Relaxed structures from a DFT study of the fcc Cu(111) / 7.5 O atoms per nm² / fcc Cu(111) junction

They can include metastable forms and reference structures, such as a clean host or a free molecule. Learned potentials proposed many of the starting structures, and made any amorphous part.

The stack (Cu118O5), relaxed in r2SCAN under constraints:
123
Lattice="8.7589 0 0 -4.3794 7.5854 0 0 0 33" pbc="T T F"
Cu 2.92 0 6.5
Cu 7.299 0 6.5
Cu 0.73 1.264 6.5
Cu 5.109 1.264 6.5
Cu -1.46 2.528 6.5
Cu 2.92 2.528 6.5
Cu 0.73 3.793 6.5
Cu 5.109 3.793 6.5
Cu -1.46 5.057 6.5
Cu 2.92 5.057 6.5
Cu -3.65 6.321 6.5
Cu 0.73 6.321 6.5
Cu 1.46 0 8.564
Cu 5.839 0 8.564
Cu -0.73 1.264 8.564
Cu 3.65 1.264 8.564
Cu 1.46 2.528 8.564
Cu 5.839 2.528 8.564
Cu -0.73 3.793 8.564
Cu 3.65 3.793 8.564
Cu -2.92 5.057 8.564
Cu 1.46 5.057 8.564
Cu -0.73 6.321 8.564
Cu 3.65 6.321 8.564
Cu 4.39 0.021 10.588
Cu 2.209 1.272 10.646
Cu 6.566 1.276 10.602
Cu 0.004 2.512 10.612
Cu 2.23 3.79 10.642
Cu 6.566 3.792 10.636
Cu 0.004 5.034 10.586
Cu -2.178 6.328 10.642
Cu 2.202 6.296 10.578
Cu -4.34 7.581 10.602
Cu 4.378 2.553 10.655
Cu 4.388 5.058 10.662
Cu 7.272 0.024 12.517
Cu 0.78 3.747 12.621
Cu 0.726 6.341 12.556
Cu 2.98 0.012 12.716
Cu 0.765 1.252 12.701
Cu 5.134 1.299 12.688
Cu -1.425 2.512 12.698
Cu -1.438 5.026 12.673
Cu -3.577 6.325 12.703
Cu 2.947 2.522 12.813
Cu 5.126 3.79 12.776
Cu 2.863 5.017 12.791
O 3.633 6.427 14.001
Cu 0.211 5.076 14.488
Cu 4.535 0.014 14.687
Cu -2.068 6.23 14.705
Cu 7.569 0.454 14.847
Cu 0.293 2.555 14.769
Cu -2.204 3.822 14.828
Cu 2.341 1.224 14.853
Cu 4.449 2.513 14.931
Cu 2.338 3.728 14.997
Cu 4.429 5.011 15.101
O 7.32 2.194 15.466
O -2.912 7.425 15.967
O 1.547 7.418 15.988
O -0.117 4.986 16.304
Cu 2.938 2.415 17.137
Cu 5.058 1.189 17.178
Cu 0.83 3.604 17.238
Cu 5.057 3.675 17.152
Cu 0.704 1.167 17.269
Cu 2.931 4.908 17.253
Cu 5.019 6.181 17.31
Cu -1.459 7.489 17.331
Cu 7.294 2.416 17.371
Cu -1.652 4.934 17.38
Cu 2.917 7.446 17.409
Cu 0.749 6.263 17.465
Cu 3.646 1.148 19.308
Cu 1.455 2.399 19.311
Cu 5.808 2.421 19.315
Cu 3.619 3.65 19.322
Cu 8.033 1.15 19.377
Cu -0.742 3.668 19.373
Cu 1.446 4.92 19.386
Cu 5.78 4.919 19.373
Cu -0.767 6.204 19.405
Cu 3.613 6.182 19.377
Cu -2.947 7.452 19.369
Cu 1.436 7.494 19.417
Cu 2.181 1.139 21.401
Cu 6.561 1.154 21.427
Cu 0.003 2.409 21.428
Cu 4.372 2.402 21.4
Cu 2.181 3.658 21.415
Cu 6.556 3.667 21.425
Cu -0.014 4.929 21.434
Cu 4.357 4.921 21.422
Cu -2.214 6.192 21.436
Cu 2.175 6.2 21.443
Cu -0.018 7.472 21.441
Cu 4.365 7.459 21.43
Cu 0.728 1.14 23.482
Cu 5.107 1.14 23.482
Cu 2.917 2.404 23.482
Cu 7.297 2.404 23.482
Cu 0.728 3.668 23.482
Cu 5.107 3.668 23.482
Cu -1.462 4.933 23.482
Cu 2.917 4.933 23.482
Cu 0.728 6.197 23.482
Cu 5.107 6.197 23.482
Cu -1.462 7.461 23.482
Cu 2.917 7.461 23.482
Cu 3.647 1.14 25.546
Cu 8.027 1.14 25.546
Cu 1.458 2.404 25.546
Cu 5.837 2.404 25.546
Cu -0.732 3.668 25.546
Cu 3.647 3.668 25.546
Cu 1.458 4.933 25.546
Cu 5.837 4.933 25.546
Cu -0.732 6.197 25.546
Cu 3.647 6.197 25.546
Cu -2.922 7.461 25.546
Cu 1.458 7.461 25.546

One of the parted halves (Cu60O2), relaxed in r2SCAN with the first 24 atoms held:
62
Lattice="8.7589 0 0 -4.3794 7.5854 0 0 0 33" pbc="T T F"
Cu 2.882 0.064 23.59
Cu 7.261 0.064 23.59
Cu 0.692 1.328 23.59
Cu 5.072 1.328 23.59
Cu -1.497 2.593 23.59
Cu 2.882 2.593 23.59
Cu 0.692 3.857 23.59
Cu 5.072 3.857 23.59
Cu -1.497 5.121 23.59
Cu 2.882 5.121 23.59
Cu -3.687 6.385 23.59
Cu 0.692 6.385 23.59
Cu 1.422 0.064 25.655
Cu 5.802 0.064 25.655
Cu -0.767 1.328 25.655
Cu 3.612 1.328 25.655
Cu 1.422 2.593 25.655
Cu 5.802 2.593 25.655
Cu -0.767 3.857 25.655
Cu 3.612 3.857 25.655
Cu -2.957 5.121 25.655
Cu 1.422 5.121 25.655
Cu -0.767 6.385 25.655
Cu 3.612 6.385 25.655
O 8.713 0.066 16.281
O 4.333 2.588 16.284
Cu 5.086 1.259 17.348
Cu 0.707 1.394 17.347
Cu 5.108 3.906 17.349
Cu -3.651 6.334 17.348
Cu 7.187 0.048 17.354
Cu 2.807 2.605 17.355
Cu 2.894 0.03 17.499
Cu -1.486 2.624 17.498
Cu 0.668 3.882 17.475
Cu -1.475 5.12 17.475
Cu 2.838 5.119 17.498
Cu 0.669 6.357 17.475
Cu 5.801 0.081 19.431
Cu 1.421 2.572 19.431
Cu 5.769 5.12 19.428
Cu 1.404 0.064 19.473
Cu 3.604 1.334 19.476
Cu 7.983 1.32 19.475
Cu 5.783 2.59 19.473
Cu -0.781 3.85 19.518
Cu 3.606 3.85 19.475
Cu 1.417 5.119 19.517
Cu -0.781 6.39 19.518
Cu 3.606 6.389 19.475
Cu 4.347 0.068 21.533
Cu 8.715 0.064 21.529
Cu 2.147 1.326 21.533
Cu 6.526 1.329 21.533
Cu -0.033 2.587 21.532
Cu 4.336 2.591 21.529
Cu 2.145 3.845 21.532
Cu 6.516 3.861 21.533
Cu -0.043 5.12 21.541
Cu 4.333 5.12 21.534
Cu -2.243 6.379 21.534
Cu 2.145 6.395 21.532

One of the parted halves (Cu60O3), relaxed in r2SCAN with the first 24 atoms held:
63
Lattice="8.7589 0 0 -4.3794 7.5854 0 0 0 33" pbc="T T F"
Cu 2.882 0.064 23.59
Cu 7.261 0.064 23.59
Cu 0.692 1.328 23.59
Cu 5.072 1.328 23.59
Cu -1.497 2.593 23.59
Cu 2.882 2.593 23.59
Cu 0.692 3.857 23.59
Cu 5.072 3.857 23.59
Cu -1.497 5.121 23.59
Cu 2.882 5.121 23.59
Cu -3.687 6.385 23.59
Cu 0.692 6.385 23.59
Cu 1.422 0.064 25.655
Cu 5.802 0.064 25.655
Cu -0.767 1.328 25.655
Cu 3.612 1.328 25.655
Cu 1.422 2.593 25.655
Cu 5.802 2.593 25.655
Cu -0.767 3.857 25.655
Cu 3.612 3.857 25.655
Cu -2.957 5.121 25.655
Cu 1.422 5.121 25.655
Cu -0.767 6.385 25.655
Cu 3.612 6.385 25.655
O 8.704 0.064 16.286
O 4.324 2.592 16.286
O -0.055 5.121 16.285
Cu 7.193 0.064 17.365
Cu 5.082 1.281 17.36
Cu 0.703 1.375 17.36
Cu 2.813 2.593 17.365
Cu 0.702 3.81 17.358
Cu 5.082 3.903 17.359
Cu -1.566 5.121 17.364
Cu 5.082 6.339 17.359
Cu 0.703 6.432 17.359
Cu 2.867 0.064 17.541
Cu 7.246 2.592 17.541
Cu 2.867 5.121 17.542
Cu 5.783 0.064 19.406
Cu 1.403 2.593 19.406
Cu 5.783 5.121 19.406
Cu 1.396 0.064 19.497
Cu 3.599 1.335 19.498
Cu 7.979 1.322 19.498
Cu 5.775 2.593 19.497
Cu 3.6 3.85 19.498
Cu -0.78 3.863 19.498
Cu 1.396 5.121 19.497
Cu -0.78 6.379 19.498
Cu 3.599 6.392 19.498
Cu 4.341 0.064 21.532
Cu 8.712 0.064 21.539
Cu 2.138 1.336 21.531
Cu 6.517 1.321 21.532
Cu -0.038 2.593 21.532
Cu 4.332 2.592 21.539
Cu 2.138 3.85 21.532
Cu 6.517 3.864 21.532
Cu -0.047 5.121 21.539
Cu 4.342 5.121 21.532
Cu -2.241 6.378 21.532
Cu 2.138 6.392 21.532

One of the parted halves (Cu60O4), relaxed in r2SCAN with the first 24 atoms held:
64
Lattice="8.7589 0 0 -4.3794 7.5854 0 0 0 33" pbc="T T F"
Cu 2.882 0.064 23.59
Cu 7.261 0.064 23.59
Cu 0.692 1.328 23.59
Cu 5.072 1.328 23.59
Cu -1.497 2.593 23.59
Cu 2.882 2.593 23.59
Cu 0.692 3.857 23.59
Cu 5.072 3.857 23.59
Cu -1.497 5.121 23.59
Cu 2.882 5.121 23.59
Cu -3.687 6.385 23.59
Cu 0.692 6.385 23.59
Cu 1.422 0.064 25.655
Cu 5.802 0.064 25.655
Cu -0.767 1.328 25.655
Cu 3.612 1.328 25.655
Cu 1.422 2.593 25.655
Cu 5.802 2.593 25.655
Cu -0.767 3.857 25.655
Cu 3.612 3.857 25.655
Cu -2.957 5.121 25.655
Cu 1.422 5.121 25.655
Cu -0.767 6.385 25.655
Cu 3.612 6.385 25.655
O 0.397 0.064 16.098
O 4.102 2.966 16.102
O -0.278 4.746 16.101
Cu 7.469 0.064 16.693
Cu 4.946 1.51 16.701
Cu 0.566 6.202 16.701
O 5.794 0.063 17.369
Cu 0.737 1.363 17.412
Cu 2.804 2.627 17.417
Cu 0.674 3.786 17.408
Cu 5.054 3.926 17.408
Cu -1.575 5.085 17.417
Cu -3.643 6.349 17.41
Cu 2.905 0.063 17.511
Cu 7.224 2.558 17.511
Cu 2.846 5.154 17.509
Cu 5.782 0.065 19.432
Cu 1.401 2.593 19.438
Cu 5.781 5.12 19.438
Cu 1.425 0.063 19.5
Cu 3.599 1.346 19.49
Cu 7.986 1.315 19.49
Cu 5.764 2.598 19.487
Cu -0.797 3.837 19.5
Cu 3.582 3.877 19.5
Cu 1.385 5.116 19.486
Cu -0.781 6.367 19.491
Cu 3.606 6.399 19.489
Cu 4.34 0.064 21.517
Cu 8.718 0.064 21.534
Cu 2.141 1.336 21.542
Cu 6.516 1.32 21.516
Cu -0.041 2.589 21.544
Cu 4.328 2.6 21.534
Cu 2.136 3.853 21.543
Cu 6.516 3.861 21.543
Cu -0.051 5.113 21.533
Cu 4.339 5.125 21.544
Cu -2.238 6.378 21.542
Cu 2.137 6.393 21.516

One of the parted halves (Cu60O3), relaxed in r2SCAN with the first 24 atoms held:
63
Lattice="8.7589 0 0 -4.3794 7.5854 0 0 0 33" pbc="T T F"
Cu 2.92 0 6.5
Cu 7.299 0 6.5
Cu 0.73 1.264 6.5
Cu 5.109 1.264 6.5
Cu -1.46 2.528 6.5
Cu 2.92 2.528 6.5
Cu 0.73 3.793 6.5
Cu 5.109 3.793 6.5
Cu -1.46 5.057 6.5
Cu 2.92 5.057 6.5
Cu -3.65 6.321 6.5
Cu 0.73 6.321 6.5
Cu 1.46 0 8.564
Cu 5.839 0 8.564
Cu -0.73 1.264 8.564
Cu 3.65 1.264 8.564
Cu 1.46 2.528 8.564
Cu 5.839 2.528 8.564
Cu -0.73 3.793 8.564
Cu 3.65 3.793 8.564
Cu -2.92 5.057 8.564
Cu 1.46 5.057 8.564
Cu -0.73 6.321 8.564
Cu 3.65 6.321 8.564
Cu 4.379 -0.001 10.623
Cu 2.203 1.256 10.623
Cu 6.582 1.271 10.623
Cu 0 2.528 10.623
Cu 4.388 2.528 10.616
Cu -2.176 3.785 10.623
Cu 2.203 3.799 10.623
Cu 0.009 5.056 10.616
Cu 4.379 5.056 10.623
Cu -2.177 6.328 10.623
Cu 2.203 6.313 10.623
Cu -4.371 7.585 10.616
Cu 0.741 1.256 12.657
Cu 5.12 1.27 12.657
Cu -1.443 2.527 12.748
Cu 2.944 2.527 12.658
Cu 0.741 3.798 12.657
Cu 5.12 3.785 12.657
Cu -1.435 5.055 12.658
Cu 2.936 5.055 12.749
Cu -3.639 6.327 12.657
Cu 0.741 6.313 12.657
Cu -1.443 7.584 12.749
Cu 2.944 7.584 12.658
Cu 1.473 2.527 14.613
Cu -2.907 5.055 14.613
Cu 1.473 7.583 14.613
Cu 3.637 1.216 14.796
Cu -0.742 1.31 14.795
Cu 5.907 2.527 14.79
Cu -0.742 3.744 14.795
Cu 3.637 3.838 14.796
Cu 1.527 5.055 14.791
Cu 3.637 6.273 14.795
Cu -0.743 6.366 14.796
Cu -2.853 7.584 14.792
O 4.395 2.527 15.869
O 0.015 5.055 15.869
O -4.365 7.584 15.869

One of the parted halves (Cu60O2), relaxed in r2SCAN with the first 24 atoms held:
62
Lattice="8.7589 0 0 -4.3794 7.5854 0 0 0 33" pbc="T T F"
Cu 2.882 0.064 23.59
Cu 7.261 0.064 23.59
Cu 0.692 1.328 23.59
Cu 5.072 1.328 23.59
Cu -1.497 2.593 23.59
Cu 2.882 2.593 23.59
Cu 0.692 3.857 23.59
Cu 5.072 3.857 23.59
Cu -1.497 5.121 23.59
Cu 2.882 5.121 23.59
Cu -3.687 6.385 23.59
Cu 0.692 6.385 23.59
Cu 1.422 0.064 25.655
Cu 5.802 0.064 25.655
Cu -0.767 1.328 25.655
Cu 3.612 1.328 25.655
Cu 1.422 2.593 25.655
Cu 5.802 2.593 25.655
Cu -0.767 3.857 25.655
Cu 3.612 3.857 25.655
Cu -2.957 5.121 25.655
Cu 1.422 5.121 25.655
Cu -0.767 6.385 25.655
Cu 3.612 6.385 25.655
O -0.049 2.596 16.283
O 4.329 5.118 16.283
Cu 0.726 1.278 17.349
Cu 5.083 3.79 17.346
Cu 0.704 3.925 17.348
Cu -3.653 6.436 17.349
Cu 7.184 2.579 17.355
Cu 2.804 5.136 17.356
Cu 2.902 0.065 17.475
Cu 7.215 0.064 17.499
Cu 5.046 1.302 17.476
Cu 2.891 2.56 17.498
Cu -1.488 5.154 17.499
Cu 0.666 6.412 17.476
Cu 1.388 0.064 19.429
Cu 5.799 2.612 19.431
Cu 1.419 5.103 19.432
Cu 5.795 0.065 19.517
Cu 3.597 1.335 19.518
Cu 7.984 1.334 19.475
Cu 1.402 2.594 19.473
Cu -0.777 3.85 19.476
Cu 3.602 3.864 19.476
Cu 5.782 5.12 19.473
Cu -0.783 6.38 19.519
Cu 3.605 6.38 19.475
Cu 4.336 0.065 21.542
Cu 8.712 0.065 21.535
Cu 2.136 1.323 21.533
Cu 6.524 1.34 21.532
Cu -0.044 2.593 21.53
Cu 4.346 2.598 21.533
Cu 2.146 3.855 21.533
Cu 6.526 3.859 21.533
Cu -0.034 5.117 21.533
Cu 4.335 5.121 21.529
Cu -2.244 6.391 21.534
Cu 2.145 6.375 21.532

One of the parted halves (Cu60O2), relaxed in r2SCAN with the first 24 atoms held:
62
Lattice="8.7589 0 0 -4.3794 7.5854 0 0 0 33" pbc="T T F"
Cu 2.92 0 6.5
Cu 7.299 0 6.5
Cu 0.73 1.264 6.5
Cu 5.109 1.264 6.5
Cu -1.46 2.528 6.5
Cu 2.92 2.528 6.5
Cu 0.73 3.793 6.5
Cu 5.109 3.793 6.5
Cu -1.46 5.057 6.5
Cu 2.92 5.057 6.5
Cu -3.65 6.321 6.5
Cu 0.73 6.321 6.5
Cu 1.46 0 8.564
Cu 5.839 0 8.564
Cu -0.73 1.264 8.564
Cu 3.65 1.264 8.564
Cu 1.46 2.528 8.564
Cu 5.839 2.528 8.564
Cu -0.73 3.793 8.564
Cu 3.65 3.793 8.564
Cu -2.92 5.057 8.564
Cu 1.46 5.057 8.564
Cu -0.73 6.321 8.564
Cu 3.65 6.321 8.564
Cu 0.006 0 10.613
Cu 4.389 0 10.621
Cu 2.206 1.259 10.621
Cu 6.576 1.275 10.623
Cu -0.004 2.533 10.622
Cu 4.387 2.528 10.626
Cu -2.184 3.794 10.622
Cu 2.195 3.791 10.622
Cu 0.007 5.057 10.626
Cu 4.376 5.052 10.622
Cu -2.173 6.326 10.621
Cu 2.197 6.31 10.623
Cu 7.305 0 12.638
Cu 0.745 1.27 12.637
Cu -3.634 6.315 12.637
Cu 5.116 1.269 12.681
Cu -1.457 2.547 12.724
Cu 2.94 2.53 12.682
Cu 0.74 3.799 12.68
Cu 5.119 3.785 12.68
Cu 2.922 5.037 12.724
Cu -1.44 5.055 12.683
Cu 0.737 6.315 12.681
Cu -1.425 7.585 12.727
Cu -0.704 1.237 14.679
Cu 1.451 2.495 14.656
Cu -2.929 5.089 14.657
Cu 3.675 6.347 14.68
Cu -2.94 7.584 14.68
Cu 1.506 7.584 14.657
Cu 3.615 1.212 14.807
Cu 5.917 2.513 14.803
Cu -0.741 3.724 14.809
Cu 3.638 3.859 14.809
Cu 1.539 5.07 14.803
Cu -0.764 6.369 14.809
O 4.39 2.53 15.874
O 0.014 5.052 15.875

One of the parted halves (Cu60O3), relaxed in r2SCAN with the first 24 atoms held:
63
Lattice="8.7589 0 0 -4.3794 7.5854 0 0 0 33" pbc="T T F"
Cu 2.882 0.064 23.59
Cu 7.261 0.064 23.59
Cu 0.692 1.328 23.59
Cu 5.072 1.328 23.59
Cu -1.497 2.593 23.59
Cu 2.882 2.593 23.59
Cu 0.692 3.857 23.59
Cu 5.072 3.857 23.59
Cu -1.497 5.121 23.59
Cu 2.882 5.121 23.59
Cu -3.687 6.385 23.59
Cu 0.692 6.385 23.59
Cu 1.422 0.064 25.655
Cu 5.802 0.064 25.655
Cu -0.767 1.328 25.655
Cu 3.612 1.328 25.655
Cu 1.422 2.593 25.655
Cu 5.802 2.593 25.655
Cu -0.767 3.857 25.655
Cu 3.612 3.857 25.655
Cu -2.957 5.121 25.655
Cu 1.422 5.121 25.655
Cu -0.767 6.385 25.655
Cu 3.612 6.385 25.655
O 2.134 1.328 16.285
O 6.513 3.857 16.286
O 2.134 6.385 16.286
Cu 2.891 0.017 17.359
Cu 7.271 0.111 17.359
Cu 0.623 1.328 17.363
Cu 7.271 2.546 17.359
Cu 2.891 2.639 17.359
Cu 5.002 3.857 17.365
Cu 2.891 5.074 17.359
Cu -1.488 5.168 17.359
Cu 0.623 6.385 17.365
Cu 5.056 1.328 17.541
Cu 0.676 3.857 17.541
Cu 5.056 6.385 17.541
Cu 7.972 1.328 19.406
Cu 3.592 3.857 19.406
Cu -0.787 6.385 19.407
Cu 1.408 0.071 19.498
Cu 5.788 0.058 19.498
Cu 3.585 1.328 19.497
Cu 1.409 2.586 19.497
Cu 5.788 2.599 19.498
Cu -0.794 3.857 19.497
Cu 1.409 5.128 19.498
Cu 5.788 5.114 19.498
Cu 3.585 6.385 19.497
Cu 4.327 0.057 21.532
Cu 8.707 0.071 21.532
Cu 2.142 1.328 21.539
Cu 6.531 1.328 21.532
Cu -0.052 2.585 21.531
Cu 4.327 2.6 21.532
Cu 2.151 3.857 21.532
Cu 6.522 3.857 21.539
Cu -0.052 5.128 21.532
Cu 4.327 5.114 21.532
Cu -2.228 6.385 21.532
Cu 2.142 6.385 21.539

One of the parted halves (Cu60O), relaxed in r2SCAN with the first 24 atoms held:
61
Lattice="8.7589 0 0 -4.3794 7.5854 0 0 0 33" pbc="T T F"
Cu 2.92 0 6.5
Cu 7.299 0 6.5
Cu 0.73 1.264 6.5
Cu 5.109 1.264 6.5
Cu -1.46 2.528 6.5
Cu 2.92 2.528 6.5
Cu 0.73 3.793 6.5
Cu 5.109 3.793 6.5
Cu -1.46 5.057 6.5
Cu 2.92 5.057 6.5
Cu -3.65 6.321 6.5
Cu 0.73 6.321 6.5
Cu 1.46 0 8.564
Cu 5.839 0 8.564
Cu -0.73 1.264 8.564
Cu 3.65 1.264 8.564
Cu 1.46 2.528 8.564
Cu 5.839 2.528 8.564
Cu -0.73 3.793 8.564
Cu 3.65 3.793 8.564
Cu -2.92 5.057 8.564
Cu 1.46 5.057 8.564
Cu -0.73 6.321 8.564
Cu 3.65 6.321 8.564
Cu 0.003 0 10.621
Cu 2.197 1.255 10.625
Cu 6.577 1.274 10.625
Cu 0.004 2.533 10.62
Cu 4.382 2.529 10.621
Cu -2.183 3.797 10.62
Cu 2.189 3.795 10.622
Cu 0.004 5.057 10.629
Cu 4.373 5.057 10.625
Cu -2.183 6.318 10.62
Cu 2.189 6.319 10.622
Cu 0.003 7.582 10.62
Cu 0.733 1.271 12.662
Cu 5.112 1.259 12.662
Cu -1.443 2.547 12.705
Cu 2.921 2.533 12.663
Cu 0.732 3.8 12.699
Cu 5.122 3.794 12.661
Cu -1.444 5.058 12.702
Cu 2.906 5.058 12.702
Cu -3.637 6.321 12.661
Cu 0.732 6.315 12.699
Cu -1.444 7.568 12.705
Cu 2.921 7.582 12.663
Cu 1.445 0.011 14.704
Cu 5.857 0.032 14.696
Cu 8.03 1.247 14.706
Cu 3.65 1.282 14.706
Cu 1.478 2.498 14.696
Cu 5.825 2.519 14.704
Cu 3.667 3.785 14.701
Cu 5.804 5.058 14.693
Cu 3.667 6.33 14.701
Cu -0.769 3.725 14.821
Cu 1.541 5.058 14.812
Cu -0.769 6.39 14.821
O 0.003 5.058 15.883

One of the parted halves (Cu60O4), relaxed in r2SCAN with the first 24 atoms held:
64
Lattice="8.7589 0 0 -4.3794 7.5854 0 0 0 33" pbc="T T F"
Cu 2.882 0.064 23.59
Cu 7.261 0.064 23.59
Cu 0.692 1.328 23.59
Cu 5.072 1.328 23.59
Cu -1.497 2.593 23.59
Cu 2.882 2.593 23.59
Cu 0.692 3.857 23.59
Cu 5.072 3.857 23.59
Cu -1.497 5.121 23.59
Cu 2.882 5.121 23.59
Cu -3.687 6.385 23.59
Cu 0.692 6.385 23.59
Cu 1.422 0.064 25.655
Cu 5.802 0.064 25.655
Cu -0.767 1.328 25.655
Cu 3.612 1.328 25.655
Cu 1.422 2.593 25.655
Cu 5.802 2.593 25.655
Cu -0.767 3.857 25.655
Cu 3.612 3.857 25.655
Cu -2.957 5.121 25.655
Cu 1.422 5.121 25.655
Cu -0.767 6.385 25.655
Cu 3.612 6.385 25.655
O 4.783 0.064 16.1
O -0.279 2.969 16.103
O 4.1 4.744 16.103
Cu 3.094 0.064 16.688
Cu 0.566 1.512 16.699
Cu 4.945 6.201 16.699
O 1.417 0.064 17.361
Cu 5.118 1.364 17.415
Cu 7.184 2.63 17.419
Cu 5.053 3.786 17.41
Cu 0.674 3.928 17.41
Cu 2.804 5.084 17.419
Cu 0.738 6.35 17.415
Cu 7.287 0.064 17.509
Cu 2.845 2.555 17.509
Cu -1.535 5.159 17.509
Cu 1.403 0.064 19.428
Cu 5.781 2.593 19.441
Cu 1.401 5.12 19.441
Cu 5.806 0.064 19.5
Cu 3.608 1.315 19.49
Cu 7.979 1.346 19.49
Cu 1.385 2.598 19.487
Cu 3.582 3.836 19.5
Cu -0.797 3.878 19.5
Cu 5.765 5.116 19.487
Cu -0.772 6.399 19.49
Cu 3.599 6.368 19.49
Cu 4.34 0.064 21.534
Cu 8.72 0.064 21.515
Cu 2.137 1.32 21.515
Cu 6.521 1.336 21.543
Cu -0.051 2.601 21.533
Cu 4.339 2.589 21.545
Cu 2.136 3.861 21.544
Cu 6.515 3.853 21.544
Cu -0.041 5.125 21.545
Cu 4.328 5.113 21.533
Cu -2.243 6.394 21.515
Cu 2.141 6.378 21.543
